Relaxed structures: Pnma GdScO3(001) on Pm-3m SrTiO3(110)

1 cell of GdScO3(001) on 2 of SrTiO3(110), with [100] along [1-10]; the film is strained by −1.3% and −3.9% in the plane and +2.1% along its normal. The learned potential PET-MAD placed the film on the substrate, for up to three pairs of terminations. DFT then relaxed up to 6 Å on each side of the interface, with the rest of the substrate held and the rest of the film rigid, and the same atoms of each slab alone.

The interface (14 Gd, 84 O, 14 Sc, 14 Sr and 14 Ti atoms), relaxed in r2SCAN+rVV10:
140
Lattice="0 5.5182 0 -7.804 0 0 0 0 51.2" pbc="T T F"
O -5.85 4.438 6.709
O -1.948 4.438 6.709
O -7.802 2.602 7.614
O -3.9 2.602 7.614
Ti -5.852 3.034 7.737
Ti -1.95 3.034 7.737
Sr -7.802 0.075 7.791
Sr -3.901 0.075 7.791
O -5.852 1.203 9.027
O -1.95 1.203 9.027
O -5.854 3.964 9.287
O -1.952 3.964 9.287
Ti -5.851 0.065 10.515
Ti -1.949 0.065 10.515
O -3.902 5.502 10.523
O 0 5.502 10.523
Sr -7.803 2.793 10.561
Sr -3.901 2.793 10.561
O -5.853 1.38 11.907
O -1.951 1.38 11.907
O -5.853 4.139 11.907
O -1.951 4.139 11.907
Sr -3.902 0 13.287
Sr 0 0 13.287
Ti -5.853 2.759 13.287
O -3.902 2.759 13.287
Ti -1.951 2.759 13.287
O 0 2.759 13.287
O -5.853 1.38 14.666
O -1.951 1.38 14.666
O -5.853 4.139 14.666
O -1.951 4.139 14.666
Ti -5.853 0 16.046
O -3.902 0 16.046
Ti -1.951 0 16.046
O 0 0 16.046
Sr -3.902 2.759 16.046
Sr 0 2.759 16.046
O -5.853 1.38 17.426
O -1.951 1.38 17.426
O -5.853 4.139 17.426
O -1.951 4.139 17.426
Sr -3.902 0 18.805
Sr 0 0 18.805
Ti -5.853 2.759 18.805
O -3.902 2.759 18.805
Ti -1.951 2.759 18.805
O 0 2.759 18.805
O -5.889 1.411 20.222
O -1.914 1.411 20.222
O -5.895 4.168 20.151
O -1.908 4.168 20.152
O -3.901 0.003 21.421
Sr -3.905 2.724 21.54
Sr -0.004 2.777 21.504
Ti -5.835 5.506 21.572
Ti -1.981 5.506 21.572
O -7.803 5.516 21.664
O -5.699 4.054 22.872
O -2.103 4.056 22.875
O -5.697 1.287 23.038
O -2.106 1.29 23.039
O -7.803 2.673 24.005
Sr -0.005 0.098 24.222
Sr -3.906 5.432 24.227
Ti -5.915 2.779 24.358
Ti -1.909 2.778 24.363
O -3.899 2.773 24.716
O -6.23 4.231 25.526
O -1.573 4.227 25.53
O -6.179 1.656 25.938
O -1.625 1.653 25.936
O -3.904 0.211 26.604
Gd -0.002 2.98 26.982
Gd -3.908 2.447 27.062
Sc -5.839 5.457 27.145
Sc -1.97 5.457 27.147
O -0.003 5.206 27.726
O -5.357 3.757 28.193
O -2.463 3.761 28.194
O -5.426 0.989 28.841
O -2.382 0.992 28.843
O -0.007 2.463 29.164
Gd -3.902 5.156 29.799
Sc -5.858 2.702 29.885
Sc -1.959 2.708 29.887
Gd -0.003 0.262 29.951
O -3.911 2.966 30.564
O -6.367 4.373 30.983
O -1.466 4.401 30.964
O -6.379 1.604 31.565
O -1.444 1.656 31.591
O -3.902 0.24 31.962
Gd -0.009 3 32.577
Gd -3.917 2.397 32.745
Sc -5.864 5.457 32.662
Sc -1.962 5.459 32.662
O -0.025 5.161 33.36
O -2.485 3.744 33.734
O -5.352 3.793 33.762
O -5.352 1.034 34.345
O -2.484 0.984 34.372
O -0.025 2.403 34.746
Sc -5.865 2.698 35.444
Sc -1.964 2.697 35.444
Gd -3.915 5.155 35.361
Gd -0.009 0.241 35.528
O -3.903 2.998 36.143
O -6.38 4.363 36.543
O -1.445 4.415 36.514
O -6.379 1.604 37.13
O -1.444 1.656 37.157
O -3.902 0.24 37.527
Gd -0.009 3 38.142
Sc -5.864 5.457 38.227
Sc -1.962 5.459 38.227
Gd -3.917 2.397 38.31
O -0.025 5.161 38.925
O -2.485 3.744 39.3
O -5.352 3.793 39.327
O -5.297 1.02 39.882
O -2.517 0.987 39.909
O -0.016 2.381 40.258
Gd -3.922 5.139 40.899
Sc -5.891 2.658 40.981
Sc -1.95 2.656 40.978
Gd -0.029 0.234 41.114
O -3.922 3.003 41.667
O -6.359 4.36 42.029
O -1.515 4.375 42.018
O -6.398 1.49 42.585
O -1.441 1.501 42.594
O -3.921 0.269 43.526
Gd -0.013 2.865 43.737
Gd -3.914 2.514 43.765
Sc -5.94 5.266 43.769
Sc -1.9 5.268 43.773
O -0.018 5.306 44.392
O -5.726 3.385 44.548
O -2.108 3.392 44.555

The strained slab of Pnma GdScO3(001) alone (14 Gd, 42 O and 14 Sc atoms), relaxed in r2SCAN+rVV10:
70
Lattice="0 5.5182 0 -7.804 0 0 0 0 32" pbc="T T F"
O -5.953 2.005 6.817
O -1.874 2.006 6.821
O -3.913 5.167 6.876
Gd -3.913 2.986 7.349
Sc -5.775 0.179 7.638
Sc -2.051 0.181 7.645
Gd -0.011 2.917 7.635
O -0.011 5.206 7.79
O -5.41 3.893 8.808
O -2.422 3.897 8.81
O -5.509 0.936 9.444
O -2.318 0.942 9.45
O -0.012 2.443 9.75
Sc -5.839 2.711 10.431
Sc -1.987 2.717 10.436
Gd -3.91 5.157 10.36
Gd -0.001 0.241 10.502
O -3.916 2.958 11.12
O -1.441 4.377 11.541
O -6.394 4.351 11.556
O -6.384 1.59 12.122
O -1.449 1.642 12.149
O -3.908 0.226 12.519
Gd -0.015 2.986 13.134
Sc -5.869 5.443 13.219
Sc -1.967 5.444 13.22
Gd -3.922 2.382 13.303
O -0.03 5.147 13.917
O -2.49 3.73 14.292
O -5.357 3.779 14.319
O -5.357 1.02 14.902
O -2.489 0.97 14.93
O -0.03 2.389 15.304
Gd -3.92 5.141 15.918
Sc -5.87 2.684 16.002
Sc -1.969 2.683 16.001
Gd -0.014 0.227 16.085
O -3.909 2.984 16.701
O -6.385 4.349 17.1
O -1.45 4.401 17.072
O -6.384 1.59 17.687
O -1.449 1.642 17.714
O -3.908 0.226 18.084
Gd -0.015 2.986 18.7
Sc -5.869 5.443 18.784
Sc -1.967 5.444 18.785
Gd -3.922 2.382 18.868
O -0.03 5.147 19.483
O -2.49 3.73 19.857
O -5.357 3.779 19.884
O -5.302 1.006 20.439
O -2.522 0.973 20.466
O -0.021 2.367 20.815
Sc -5.896 2.644 21.538
Sc -1.955 2.642 21.535
Gd -3.928 5.125 21.456
Gd -0.034 0.22 21.672
O -3.927 2.989 22.224
O -6.364 4.346 22.587
O -1.52 4.361 22.575
O -6.403 1.476 23.142
O -1.446 1.487 23.152
O -3.926 0.255 24.083
Gd -3.919 2.5 24.323
Gd -0.018 2.851 24.294
Sc -5.945 5.252 24.326
Sc -1.906 5.253 24.331
O -0.024 5.291 24.949
O -5.731 3.371 25.105
O -2.113 3.378 25.112
